Relaxed structures from a DFT study of the I2 stacking fault on (0001) in a random wurtzite Al0.917B0.083N alloy

They can include metastable forms and reference structures, such as a clean host or a free molecule. Learned potentials proposed many of the starting structures, and made any amorphous part.

The alloy (Al66B6N72), relaxed in r2SCAN:
144
Lattice="9.1894 -5.3055 0 0 10.611 0 1.5316 -0.8843 14.8161" pbc="T T T"
Al 4.648 0.861 0.211
Al 7.591 0.859 0.219
Al 7.651 -4.37 0.273
Al 3.107 -1.781 0.275
B 6.112 -1.785 0.311
Al 9.142 -1.804 0.283
Al 1.55 0.888 0.278
Al 9.186 3.549 0.258
Al 3.101 3.557 0.292
Al 6.098 3.555 0.273
Al 1.514 6.177 0.282
Al 4.605 6.191 0.31
N 6.099 -1.8 1.949
N 7.673 -4.403 2.145
N 1.572 0.911 2.15
N 4.622 0.902 2.098
N 7.613 0.912 2.103
N 9.16 3.548 2.138
N 9.216 -1.798 2.168
N 3.254 3.642 2.2
N 5.986 3.657 2.211
N 4.589 5.994 2.206
N 1.514 6.168 2.157
N 3.041 8.819 2.163
Al 4.594 -0.881 2.675
Al 7.63 -0.898 2.657
Al 3.123 1.817 2.728
Al 6.105 1.831 2.741
Al 9.169 1.764 2.72
B 4.613 4.436 2.749
Al 3.065 7.02 2.745
Al 6.1 7.048 2.684
Al 9.208 -3.574 2.788
Al 1.5 -0.866 2.767
Al 1.585 4.398 2.753
Al 7.652 4.464 2.781
N 4.637 4.439 4.423
N 6.105 -3.505 4.579
N 4.548 -0.857 4.592
N 7.637 -0.915 4.565
N 3.085 1.781 4.607
N 6.167 1.812 4.616
N 9.191 1.753 4.611
N 1.528 4.34 4.65
N 3.033 7.085 4.626
N 9.2 -3.74 4.697
N 1.362 -0.785 4.68
N 7.853 4.544 4.713
B 9.247 -5.278 5.225
Al 7.666 -2.695 5.206
Al 4.569 -2.63 5.219
Al 2.986 0.033 5.232
Al 6.11 0.017 5.201
Al 9.182 -0.032 5.202
Al 4.615 2.687 5.182
Al 7.712 2.71 5.234
Al 3.08 5.281 5.18
Al 6.17 5.33 5.175
Al 1.498 7.993 5.238
Al 1.526 2.546 5.281
N 9.369 -5.222 7.011
N 4.555 -2.608 7.115
N 7.65 -2.645 7.084
N 6.074 0.021 7.092
N 9.193 -0.042 7.092
N 2.893 0.105 7.127
N 4.602 2.658 7.086
N 7.687 2.677 7.106
N 3.066 5.266 7.08
N 6.14 5.316 7.073
N 1.545 7.961 7.124
N 1.54 2.431 7.195
Al 7.74 -4.428 7.641
B 1.581 0.848 7.65
Al 6.119 -1.752 7.704
Al 9.208 -1.828 7.717
Al 3.021 -1.679 7.747
Al 4.509 0.886 7.732
Al 7.649 0.881 7.685
Al 3.052 3.484 7.709
Al 6.136 3.539 7.705
Al 9.225 3.597 7.684
Al 1.529 6.178 7.705
Al 4.592 6.204 7.697
N 7.702 -4.441 9.524
N 1.685 0.777 9.454
N 7.622 0.864 9.544
N 6.14 -1.757 9.579
N 9.21 -1.777 9.586
N 3.067 -1.566 9.642
N 4.435 0.777 9.641
N 3.062 3.543 9.573
N 6.111 3.503 9.59
N 9.172 3.531 9.569
N 1.519 6.213 9.595
N 4.588 6.227 9.582
Al 9.255 -5.312 10.129
Al 7.668 -2.671 10.144
B 3.07 -0.001 10.133
Al 1.557 2.588 10.119
Al 4.594 -2.589 10.179
Al 6.111 -0.001 10.213
Al 9.145 0.007 10.208
Al 4.553 2.612 10.173
Al 7.656 2.604 10.185
Al 3.055 5.312 10.175
Al 6.146 5.305 10.154
Al 1.541 8.014 10.168
N 3.073 0.024 11.805
N 7.657 -2.675 12.001
N 1.493 2.668 12.024
N 4.578 2.658 12.035
N 6.148 5.284 12.038
N 9.173 5.281 12.026
N 1.532 7.967 12.041
N 4.636 -2.618 12.061
N 6.293 0.083 12.124
N 9.007 0.079 12.127
N 7.658 2.443 12.09
N 3.031 5.315 12.053
Al 3.073 -1.731 12.57
Al 1.543 0.872 12.571
Al 4.623 0.886 12.582
Al 3.042 3.532 12.635
Al 6.143 3.486 12.61
Al 9.16 3.491 12.632
Al 1.47 6.201 12.634
Al 4.6 6.19 12.635
Al 7.659 -4.4 12.666
Al 6.205 -1.757 12.673
Al 9.119 -1.768 12.662
B 7.652 0.894 12.665
N 7.652 0.914 14.311
N 3.097 -1.757 14.468
N 1.553 0.864 14.455
N 4.61 0.873 14.476
N 3.036 3.512 14.52
N 6.135 3.566 14.464
N 9.166 3.568 14.509
N 1.503 6.172 14.505
N 4.593 6.174 14.518
N 7.645 -4.239 14.582
N 6.302 -1.874 14.572
N 9.014 -1.883 14.577

The alloy (Al66B6N72), relaxed in r2SCAN:
144
Lattice="9.1894 -5.3055 0 0 10.611 0 -1.5316 -0.8843 14.9033" pbc="T T T"
Al 6.098 3.531 0.12
Al 7.657 -4.364 0.196
Al 3.107 -1.783 0.226
Al 9.142 -1.792 0.225
Al 4.642 0.849 0.166
Al 7.585 0.849 0.191
Al 1.547 0.89 0.235
Al 3.078 3.546 0.176
Al 1.506 6.189 0.231
Al 4.604 6.213 0.176
Al -0.013 8.857 0.216
B 6.117 -1.795 0.252
N 6.105 -1.833 1.925
N 7.682 -4.403 2.073
N 3.047 -1.81 2.11
N 1.575 0.922 2.119
N 4.605 0.879 2.056
N 7.593 0.905 2.085
N 0.045 3.547 2.109
N 5.915 3.64 2.061
N 3.271 3.66 2.11
N 4.584 5.955 2.088
N 1.501 6.197 2.109
N -0.069 8.867 2.115
B 4.597 4.424 2.27
Al 6.11 -3.609 2.635
Al 4.601 -0.909 2.64
Al 1.507 -0.877 2.723
Al 7.631 -0.916 2.654
Al 0.018 1.779 2.726
Al 3.132 1.816 2.706
Al 6.069 1.809 2.708
Al 1.595 4.444 2.719
Al 7.561 4.459 2.672
Al 3.056 7.013 2.712
Al -0.045 7.079 2.704
N 4.598 -0.925 4.55
N 6.11 -3.759 4.57
N 7.63 -0.975 4.581
N 1.453 -0.86 4.622
N 0.011 1.773 4.607
N 3.118 1.818 4.593
N 6.122 1.769 4.584
N 1.596 4.428 4.608
N 7.438 4.534 4.592
N -0.049 7.086 4.598
N 3.043 7.075 4.593
N 4.825 4.567 4.779
B 6.081 5.291 4.795
Al 4.602 -2.712 5.199
Al 3.05 0.011 5.198
Al 6.122 -0.022 5.195
Al 1.557 2.652 5.237
Al 4.663 2.747 5.229
Al 7.605 2.701 5.229
Al -0.005 5.278 5.201
Al 3.165 5.322 5.24
Al 1.498 7.964 5.228
Al 7.629 -2.777 5.265
Al -0.12 0.036 5.257
N 4.608 -2.653 7.079
N 3.023 0.016 7.09
N 6.137 -0.031 7.086
N 1.551 2.639 7.131
N 4.638 2.689 7.119
N 7.671 2.668 7.114
N -0.003 5.273 7.096
N 3.115 5.32 7.139
N 1.498 7.992 7.124
N 7.671 -2.854 7.19
N -0.169 0.096 7.155
N 6.38 5.431 7.477
Al 3.069 -1.761 7.709
Al 6.159 -1.823 7.725
Al 4.593 0.89 7.693
Al 7.656 0.886 7.718
Al -0.011 3.483 7.723
Al 3.088 3.538 7.744
Al 1.541 6.196 7.721
Al 4.716 6.192 7.729
B 7.692 -4.483 7.761
Al 1.451 0.868 7.761
Al 6.177 3.613 7.752
Al -0.039 8.929 7.769
N 7.898 -4.5 9.584
N 3.08 -1.754 9.59
N 6.155 -1.777 9.603
N 4.563 0.859 9.56
N 7.647 0.91 9.611
N 3.055 3.503 9.633
N 6.114 3.494 9.643
N 0.007 3.553 9.595
N 1.52 6.232 9.611
N 4.61 6.198 9.613
N 1.393 0.775 9.676
N 0.005 9.044 9.671
Al 6.212 5.307 10.077
Al 4.606 -2.655 10.184
Al 7.698 -2.7 10.169
B 0.011 0.027 10.184
Al 3.056 -0.004 10.232
Al 6.089 0.008 10.224
Al 1.492 2.61 10.192
Al 4.597 2.592 10.223
Al 7.68 2.703 10.212
Al -0.009 5.318 10.194
Al 3.076 5.313 10.189
Al 1.532 8.03 10.2
N 0.028 0.019 11.863
N 4.597 -2.657 12.04
N 6.121 5.285 12.034
N 7.617 -2.622 12.072
N 4.594 2.436 12.132
N 1.507 2.655 12.064
N 7.674 2.658 12.087
N -0.039 5.323 12.079
N 3.078 5.289 12.078
N 1.579 8 12.091
N 3.237 0.08 12.152
N 5.945 0.082 12.152
Al 7.674 -4.432 12.585
Al 1.566 0.88 12.606
Al 3.073 3.487 12.61
Al 6.107 3.503 12.632
Al 0.017 8.881 12.614
Al 3.144 -1.756 12.708
Al 6.056 -1.759 12.701
B 4.59 0.878 12.684
Al 7.591 0.897 12.673
Al -0.024 3.543 12.658
Al 1.528 6.198 12.651
Al 4.611 6.214 12.658
N 4.587 0.887 14.339
N 7.686 -4.432 14.487
N 1.548 0.864 14.508
N -0.032 3.527 14.547
N 3.058 3.565 14.469
N 6.103 3.57 14.525
N 1.516 6.181 14.537
N 0.029 8.852 14.523
N 4.588 -4.235 14.595
N 3.24 -1.882 14.616
N 5.944 -1.884 14.623
N 7.615 0.867 14.553

The alloy (Al66B6N72), relaxed in r2SCAN:
144
Lattice="9.1894 -5.3055 0 0 10.611 0 0 1.7685 14.8182" pbc="T T T"
Al 7.587 0.85 0.237
Al 4.638 0.862 0.213
Al 7.65 -4.369 0.269
B 6.123 -1.786 0.305
Al 9.143 -1.789 0.264
Al 1.538 0.894 0.29
Al 6.085 3.546 0.258
Al 9.185 3.541 0.261
Al 3.1 3.562 0.289
Al 1.52 6.188 0.276
Al 4.621 6.201 0.322
Al 3.117 8.828 0.26
N 6.116 -1.803 1.951
N 4.591 0.899 2.101
N 7.605 0.888 2.138
N 0.035 3.545 2.137
N 9.158 3.53 2.141
N 1.533 6.199 2.149
N 7.677 6.194 2.138
N 3.063 8.815 2.135
N 1.535 0.921 2.174
N 5.956 3.626 2.179
N 3.248 3.652 2.198
N 4.631 6.01 2.233
Al 4.606 -0.887 2.661
Al 7.64 -0.929 2.695
Al 9.17 1.747 2.74
Al 3.092 1.825 2.738
Al 6.08 1.81 2.743
Al 1.59 4.434 2.733
B 4.613 4.434 2.748
Al 7.605 4.425 2.72
Al 3.094 7.031 2.746
Al 6.156 7.07 2.733
Al 1.523 9.724 2.734
Al 9.168 -3.511 2.777
N 4.63 4.449 4.413
N 7.653 -1.091 4.639
N 4.594 -0.873 4.57
N 6.119 1.748 4.618
N 9.177 1.693 4.646
N 3.007 1.796 4.631
N 1.547 4.423 4.61
N 7.663 4.405 4.606
N 3.111 7.085 4.629
N 1.503 9.735 4.622
N 9.017 -3.437 4.682
N 6.325 7.204 4.677
B 7.707 -2.627 5.18
Al 3.048 0.012 5.216
Al 6.142 -0.045 5.205
Al 7.658 2.632 5.226
Al 4.578 2.687 5.176
Al 3.1 5.294 5.179
Al 9.154 5.339 5.238
Al 6.159 5.352 5.165
Al 1.532 7.938 5.227
Al 4.663 7.985 5.225
Al 9.171 -0.112 5.257
Al 1.447 2.683 5.25
N 7.837 -2.563 7.013
N 3.028 0.039 7.114
N 6.127 0.008 7.084
N 7.667 2.618 7.107
N 4.543 2.686 7.073
N 1.356 2.752 7.137
N 3.083 5.283 7.085
N 6.139 5.326 7.054
N 1.526 7.922 7.115
N 4.63 7.975 7.11
N 0.01 10.611 7.123
N 0.006 5.08 7.18
B 0.042 3.497 7.639
Al 6.222 -1.767 7.659
Al 7.682 0.828 7.717
Al 4.592 0.906 7.693
Al 1.488 0.967 7.749
Al 2.976 3.527 7.74
Al 6.115 3.54 7.677
Al 9.184 3.531 7.726
Al 1.526 6.125 7.702
Al 4.605 6.187 7.703
Al 7.682 6.249 7.664
Al 3.066 8.855 7.71
N 6.177 -1.782 9.536
N 0.154 3.43 9.466
N 6.087 3.523 9.538
N 4.609 0.901 9.572
N 7.682 0.879 9.586
N 1.534 1.085 9.645
N 2.903 3.426 9.646
N 9.175 3.565 9.609
N 1.533 6.191 9.569
N 4.58 6.154 9.588
N 7.633 6.182 9.556
N 3.058 8.882 9.592
Al 7.725 -2.662 10.13
Al 6.138 -0.013 10.144
B 1.535 2.652 10.136
Al 0.027 5.24 10.123
Al 3.063 0.067 10.182
Al 4.579 2.654 10.214
Al 7.611 2.663 10.206
Al 3.022 5.262 10.173
Al 6.123 5.258 10.19
Al 1.524 7.964 10.175
Al 4.618 7.959 10.151
Al 0.005 10.671 10.172
N 1.54 2.677 11.81
N 7.643 -2.681 12.029
N 6.125 -0.019 11.999
N 9.151 0.018 12.027
N 3.047 5.311 12.036
N 4.619 7.937 12.034
N -0.001 10.623 12.047
N 3.106 0.039 12.065
N 4.76 2.737 12.126
N 7.471 2.734 12.124
N 6.125 5.096 12.096
N 1.499 7.971 12.053
Al 1.54 0.924 12.576
Al 0.011 3.526 12.571
Al 3.089 3.54 12.585
Al 9.124 3.547 12.635
Al 4.609 6.144 12.612
Al 7.628 6.144 12.64
Al 1.512 6.189 12.634
Al 3.073 8.842 12.631
Al 6.128 -1.745 12.661
Al 4.677 0.899 12.675
Al 7.586 0.889 12.66
B 6.12 3.542 12.666
N 6.118 3.558 14.316
N 1.563 0.898 14.478
N 0.018 3.523 14.455
N 3.07 3.528 14.481
N 9.154 3.513 14.509
N 1.509 6.175 14.516
N 4.6 6.229 14.465
N 7.632 6.216 14.517
N 3.072 8.825 14.514
N 6.119 -1.581 14.577
N 4.777 0.782 14.572
N 7.48 0.773 14.571

The alloy (Al66B6N72), relaxed in r2SCAN:
144
Lattice="9.1894 -5.3055 0 0 10.611 0 -1.5316 0.8843 14.8568" pbc="T T T"
Al 7.658 -4.37 0.21
Al 9.146 -1.803 0.244
Al 4.651 0.856 0.206
Al 7.592 0.867 0.208
Al 3.122 -1.788 0.256
B 6.121 -1.792 0.292
Al 1.545 0.892 0.26
Al 6.095 3.548 0.259
Al 3.103 3.56 0.286
Al 1.515 6.188 0.272
Al 4.614 6.195 0.303
Al -0.007 8.856 0.262
N 6.12 -1.814 1.943
N 7.676 -4.407 2.067
N 1.551 0.917 2.147
N 4.613 0.886 2.1
N 7.609 0.934 2.096
N 0.026 3.527 2.134
N 3.072 8.809 2.136
N 3.235 3.644 2.2
N 5.961 3.649 2.197
N 4.604 5.997 2.215
N 1.506 6.199 2.152
N -0.046 8.881 2.152
Al 7.637 -0.877 2.63
Al 1.538 -0.881 2.728
Al 4.626 -0.905 2.659
Al -0.023 1.753 2.736
Al 3.108 1.807 2.719
Al 6.085 1.831 2.732
Al 1.568 4.428 2.729
Al 7.601 4.496 2.749
Al 3.076 7.019 2.731
Al 6.15 7.025 2.679
Al -0.03 7.102 2.724
B 4.587 4.422 2.751
N 4.573 4.414 4.4
N 7.645 -0.862 4.529
N 6.308 -3.625 4.6
N 1.546 -0.887 4.607
N 4.654 -0.933 4.571
N -0.176 1.669 4.637
N 3.044 1.749 4.598
N 6.125 1.82 4.597
N 1.483 4.396 4.618
N -0.024 7.141 4.611
N 3.081 7.054 4.6
N 7.648 4.674 4.677
B 7.657 -4.371 5.126
Al 6.117 3.618 5.149
Al 4.645 6.158 5.116
Al 6.193 -1.825 5.165
Al 1.485 0.877 5.202
Al 4.608 0.866 5.18
Al 7.646 0.907 5.178
Al -0.068 3.492 5.159
Al 3.053 3.533 5.16
Al 1.51 6.199 5.198
Al 3.085 8.828 5.186
Al -0.028 8.935 5.228
N 7.649 -4.2 6.935
N 6.107 3.58 7.042
N 4.584 6.162 7.016
N 6.337 -1.9 7.094
N 3.109 -1.785 7.081
N 4.631 0.834 7.066
N 1.533 0.885 7.081
N 7.653 0.899 7.066
N -0.213 3.416 7.088
N 2.999 3.515 7.075
N 1.491 6.176 7.088
N -0.029 8.927 7.128
B 7.662 -2.681 7.263
Al 6.148 5.37 7.64
Al 3.072 -0.005 7.696
Al 6.183 -0.049 7.7
Al -0.043 0.133 7.718
Al 1.434 2.615 7.747
Al 4.58 2.639 7.664
Al 7.632 2.679 7.699
Al -0.055 5.266 7.693
Al 3.048 5.293 7.685
Al 4.66 7.912 7.673
Al 1.521 7.98 7.701
N 4.653 -2.677 9.549
N 4.569 2.625 9.535
N 6.128 5.298 9.54
N 3.079 0.007 9.582
N 6.164 -0.033 9.58
N -0.006 0.199 9.64
N 7.638 2.672 9.598
N -0.001 5.3 9.566
N 3.059 5.274 9.584
N 1.53 7.993 9.591
N 1.388 2.558 9.662
N 7.863 -2.776 9.819
Al 6.218 -3.554 10.189
Al 7.701 -0.962 10.201
Al 4.612 -0.905 10.169
Al 1.522 -0.815 10.198
B -0.025 1.789 10.231
Al 3.05 1.77 10.23
Al 6.086 1.762 10.222
Al 1.496 4.379 10.195
Al 4.606 4.369 10.189
Al 7.677 4.477 10.19
Al -0.008 7.076 10.187
Al 3.086 7.071 10.179
N 0.073 1.759 11.902
N 4.601 -0.906 12.024
N 1.582 -0.859 12.085
N 7.624 -0.836 12.095
N 5.946 1.847 12.145
N 3.244 1.851 12.146
N 4.598 4.206 12.101
N 1.519 4.427 12.063
N 7.666 4.431 12.065
N 3.083 7.048 12.059
N 6.089 7.025 12.088
N -0.029 7.086 12.068
Al 7.686 -2.673 12.544
Al 0.024 0.022 12.623
Al 1.581 2.653 12.629
Al 3.085 5.253 12.635
Al 4.592 -2.634 12.69
Al 3.148 0.011 12.694
Al 6.057 0.007 12.7
B 4.591 2.655 12.676
Al 7.599 2.663 12.656
Al 6.097 5.244 12.666
Al -0.01 5.31 12.676
Al 1.541 7.953 12.656
N 4.589 2.68 14.338
N 7.688 -2.67 14.456
N 0.037 0 14.521
N 1.557 2.645 14.524
N 7.631 2.639 14.533
N 3.075 5.338 14.495
N 6.102 5.319 14.539
N 1.536 7.937 14.543
N 4.579 -2.465 14.601
N 3.247 -0.106 14.599
N 5.948 -0.108 14.612
N -0.015 5.293 14.56

The alloy (Al66B6N72), relaxed in r2SCAN:
144
Lattice="9.1894 -5.3055 0 0 10.611 0 0 -1.7685 14.8617" pbc="T T T"
Al 7.66 -4.367 0.199
Al 9.149 -1.802 0.24
Al 1.545 0.894 0.249
Al 4.651 0.853 0.206
Al 7.592 0.862 0.211
Al 3.128 -1.792 0.252
B 6.124 -1.796 0.292
Al 6.092 3.542 0.251
Al 9.186 3.544 0.25
Al 3.106 3.56 0.286
Al 1.52 6.189 0.27
Al 4.62 6.196 0.306
N 6.122 -1.82 1.952
N 7.678 -4.408 2.057
N 3.078 -1.811 2.129
N 1.549 0.916 2.138
N 4.604 0.883 2.099
N 7.607 0.929 2.102
N 0.03 3.531 2.133
N 9.149 3.564 2.138
N 1.513 6.205 2.149
N 3.238 3.642 2.201
N 5.958 3.635 2.188
N 4.612 5.996 2.219
Al 7.637 -0.883 2.641
Al 6.16 -3.591 2.695
Al 9.166 -3.549 2.724
Al 1.543 -0.886 2.701
Al 4.624 -0.907 2.661
Al 3.1 1.805 2.719
Al 6.077 1.818 2.735
Al 9.161 1.789 2.721
Al 1.573 4.437 2.726
B 4.592 4.422 2.748
Al 7.599 4.482 2.706
Al 3.084 7.017 2.739
N 4.584 4.415 4.393
N 7.643 -0.868 4.54
N 6.337 -3.646 4.636
N 9.011 -3.635 4.626
N 1.547 -0.892 4.578
N 4.64 -0.928 4.564
N 3.013 1.752 4.61
N 6.1 1.797 4.605
N 9.159 1.831 4.619
N 1.5 4.426 4.606
N 7.649 4.642 4.616
N 3.098 7.055 4.613
B 7.692 -4.431 5.085
Al 3.061 3.55 5.145
Al 6.114 3.599 5.131
Al 4.665 6.155 5.135
Al 3.081 -1.778 5.188
Al 6.18 -1.822 5.188
Al 9.142 -1.789 5.169
Al 1.457 0.863 5.171
Al 4.568 0.859 5.203
Al 7.634 0.898 5.187
Al 9.16 3.627 5.169
Al 1.518 6.221 5.22
N 7.845 -4.521 6.95
N 6.094 3.536 7.025
N 4.642 6.167 7.039
N 3.06 -1.769 7.079
N 6.16 -1.811 7.067
N 9.183 -1.741 7.055
N 1.304 0.778 7.097
N 4.505 0.849 7.104
N 7.638 0.922 7.077
N 3.039 3.535 7.052
N 9.158 3.794 7.097
N 1.5 6.277 7.125
B 9.155 -5.282 7.244
Al 6.212 5.293 7.632
Al 4.603 -2.665 7.682
Al 7.714 -2.713 7.659
Al 6.099 -0.019 7.682
Al 9.167 0.026 7.711
Al 1.481 2.633 7.677
Al 4.571 2.641 7.686
Al 7.637 2.716 7.687
Al 3.062 5.332 7.684
Al 2.943 -0.044 7.764
Al 1.497 8.087 7.759
N 6.096 -0.032 9.548
N 6.199 5.292 9.524
N 7.701 -2.689 9.555
N 4.611 -2.65 9.572
N 9.175 0.02 9.607
N 4.589 2.621 9.584
N 7.646 2.642 9.572
N 1.538 2.656 9.554
N 3.071 5.342 9.578
N 2.911 -0.098 9.677
N 1.529 8.15 9.665
N 0.205 -0.111 9.885
Al 6.152 -3.554 10.158
Al 4.577 -0.89 10.234
Al 7.62 -0.897 10.218
Al 0.047 1.705 10.202
Al 3.027 1.729 10.197
Al 6.128 1.71 10.207
Al 1.533 4.427 10.186
Al 4.631 4.423 10.165
Al 7.747 4.41 10.2
Al 0.016 7.128 10.205
Al 3.06 7.137 10.203
B 1.511 -0.855 10.262
N 1.616 -0.898 11.919
N 6.138 -3.557 12.017
N 4.621 4.396 12.049
N 9.157 -3.473 12.099
N 4.777 -0.806 12.15
N 7.479 -0.808 12.144
N 6.126 1.549 12.113
N 3.051 1.775 12.065
N 1.51 4.435 12.068
N 7.615 4.371 12.098
N 0.008 7.082 12.078
N 3.121 7.095 12.088
Al 0.03 -0.015 12.525
Al 3.118 0.002 12.635
Al 4.617 2.604 12.638
Al 1.561 7.976 12.627
Al 4.685 -2.644 12.698
Al 7.589 -2.644 12.705
B 6.123 -0.002 12.68
Al 9.133 0.005 12.657
Al 7.628 2.591 12.672
Al 1.525 2.661 12.682
Al 3.08 5.297 12.656
Al 6.123 5.327 12.691
N 6.122 0.021 14.342
N 0.031 -0.014 14.449
N 3.093 -0.006 14.529
N 9.163 -0.022 14.534
N 4.607 2.687 14.498
N 7.635 2.664 14.545
N 3.074 5.281 14.543
N 1.574 7.956 14.525
N 6.111 -5.115 14.602
N 4.782 -2.761 14.602
N 7.479 -2.763 14.617
N 1.521 2.641 14.565

The alloy (Al66B6N72), relaxed in r2SCAN:
144
Lattice="9.1894 -5.3055 0 0 10.611 0 1.5316 0.8843 14.8125" pbc="T T T"
Al 4.643 0.859 0.218
Al 7.589 0.859 0.231
Al 7.651 -4.367 0.252
B 6.126 -1.795 0.315
Al 9.144 -1.799 0.28
Al 1.542 0.895 0.29
Al 3.096 3.558 0.299
Al 6.09 3.551 0.278
Al 9.18 3.56 0.276
Al 1.515 6.188 0.286
Al 4.614 6.197 0.33
Al 3.115 8.83 0.271
N 6.127 -1.819 1.968
N 4.609 0.889 2.107
N 7.611 0.915 2.118
N 7.678 6.203 2.101
N 3.065 8.817 2.148
N 9.222 -1.783 2.159
N 1.548 0.923 2.168
N 3.238 3.641 2.208
N 5.959 3.641 2.211
N 9.148 3.577 2.165
N 4.606 5.996 2.239
N 1.516 6.197 2.16
Al 4.626 -0.903 2.671
Al 7.65 -0.896 2.682
Al 3.108 1.809 2.737
Al 6.088 1.82 2.746
Al 9.164 1.789 2.724
Al 1.576 4.428 2.746
Al 3.079 7.029 2.75
Al 6.153 7.02 2.727
Al 9.164 -3.553 2.789
B 4.581 4.417 2.769
Al 7.596 4.487 2.766
Al 1.538 9.743 2.755
N 4.567 4.406 4.429
N 4.652 -0.922 4.57
N 7.684 -0.903 4.59
N 3.05 1.752 4.61
N 6.139 1.794 4.61
N 9.176 1.817 4.601
N 1.513 4.408 4.619
N 6.303 6.975 4.641
N 3.091 7.082 4.619
N 1.543 9.757 4.64
N 9.019 -3.641 4.686
N 7.636 4.629 4.671
Al 4.645 6.162 5.137
Al 6.184 -1.827 5.201
Al 9.199 -1.828 5.246
Al 1.49 0.918 5.249
Al 4.609 0.867 5.194
Al 7.669 0.877 5.186
Al 3.047 3.521 5.195
Al 6.106 3.589 5.162
Al 9.161 3.609 5.199
Al 1.527 6.208 5.196
B 7.652 6.186 5.214
Al 3.083 8.86 5.211
N 7.648 6.182 6.876
N 4.574 6.16 7.041
N 6.169 -1.793 7.081
N 7.692 0.842 7.071
N 4.607 0.866 7.076
N 2.91 3.437 7.134
N 6.052 3.517 7.066
N 9.176 3.574 7.08
N 1.533 6.212 7.079
N 3.054 8.906 7.118
N 9.393 -1.88 7.18
N 1.534 1.088 7.16
Al 7.728 -2.696 7.644
Al 6.13 5.301 7.63
Al 6.142 -0.015 7.687
Al 9.241 -0.042 7.703
Al 3.047 0.094 7.739
B 1.585 2.627 7.682
Al 4.515 2.612 7.727
Al 7.635 2.64 7.658
Al 3.031 5.269 7.675
Al 9.177 5.365 7.65
Al 1.515 7.983 7.701
Al 4.594 7.957 7.68
N 7.692 -2.685 9.526
N 1.701 2.565 9.473
N 7.614 2.629 9.529
N 6.122 5.278 9.541
N 9.158 5.3 9.545
N 6.138 0.002 9.571
N 9.213 -0.008 9.583
N 3.065 0.198 9.645
N 4.445 2.544 9.644
N 3.065 5.316 9.554
N 1.509 7.99 9.598
N 4.586 7.989 9.576
Al 9.261 -3.543 10.126
Al 7.67 -0.908 10.147
B 3.076 1.776 10.133
Al 1.565 4.369 10.139
Al 4.591 -0.826 10.189
Al 6.111 1.759 10.218
Al 9.139 1.778 10.213
Al 4.56 4.385 10.158
Al 7.648 4.369 10.181
Al 3.049 7.085 10.177
Al 6.139 7.066 10.158
Al 1.534 9.789 10.175
N 3.078 1.794 11.808
N 9.176 -3.562 12.024
N 7.659 -0.907 12
N 1.496 4.444 12.033
N 4.582 4.431 12.026
N 6.146 7.048 12.038
N 1.529 9.741 12.045
N 4.638 -0.85 12.07
N 6.294 1.849 12.128
N 9.004 1.85 12.131
N 7.653 4.212 12.087
N 3.028 7.089 12.055
Al 3.072 0.041 12.576
Al 1.548 2.642 12.565
Al 4.624 2.657 12.581
Al 3.047 5.306 12.638
Al 6.141 5.255 12.618
Al 9.156 5.259 12.632
Al 1.466 7.975 12.639
Al 4.602 7.955 12.638
Al 7.658 -2.632 12.66
Al 6.21 0.01 12.678
Al 9.119 0.003 12.665
B 7.649 2.658 12.667
N 7.649 2.68 14.315
N 1.555 2.639 14.445
N 3.095 0.014 14.477
N 4.607 2.644 14.478
N 10.689 2.643 14.514
N 3.039 5.29 14.521
N 6.13 5.34 14.473
N 9.159 5.332 14.506
N 4.6 7.94 14.52
N 7.645 -2.468 14.573
N 6.31 -0.106 14.576
N 9.015 -0.113 14.577
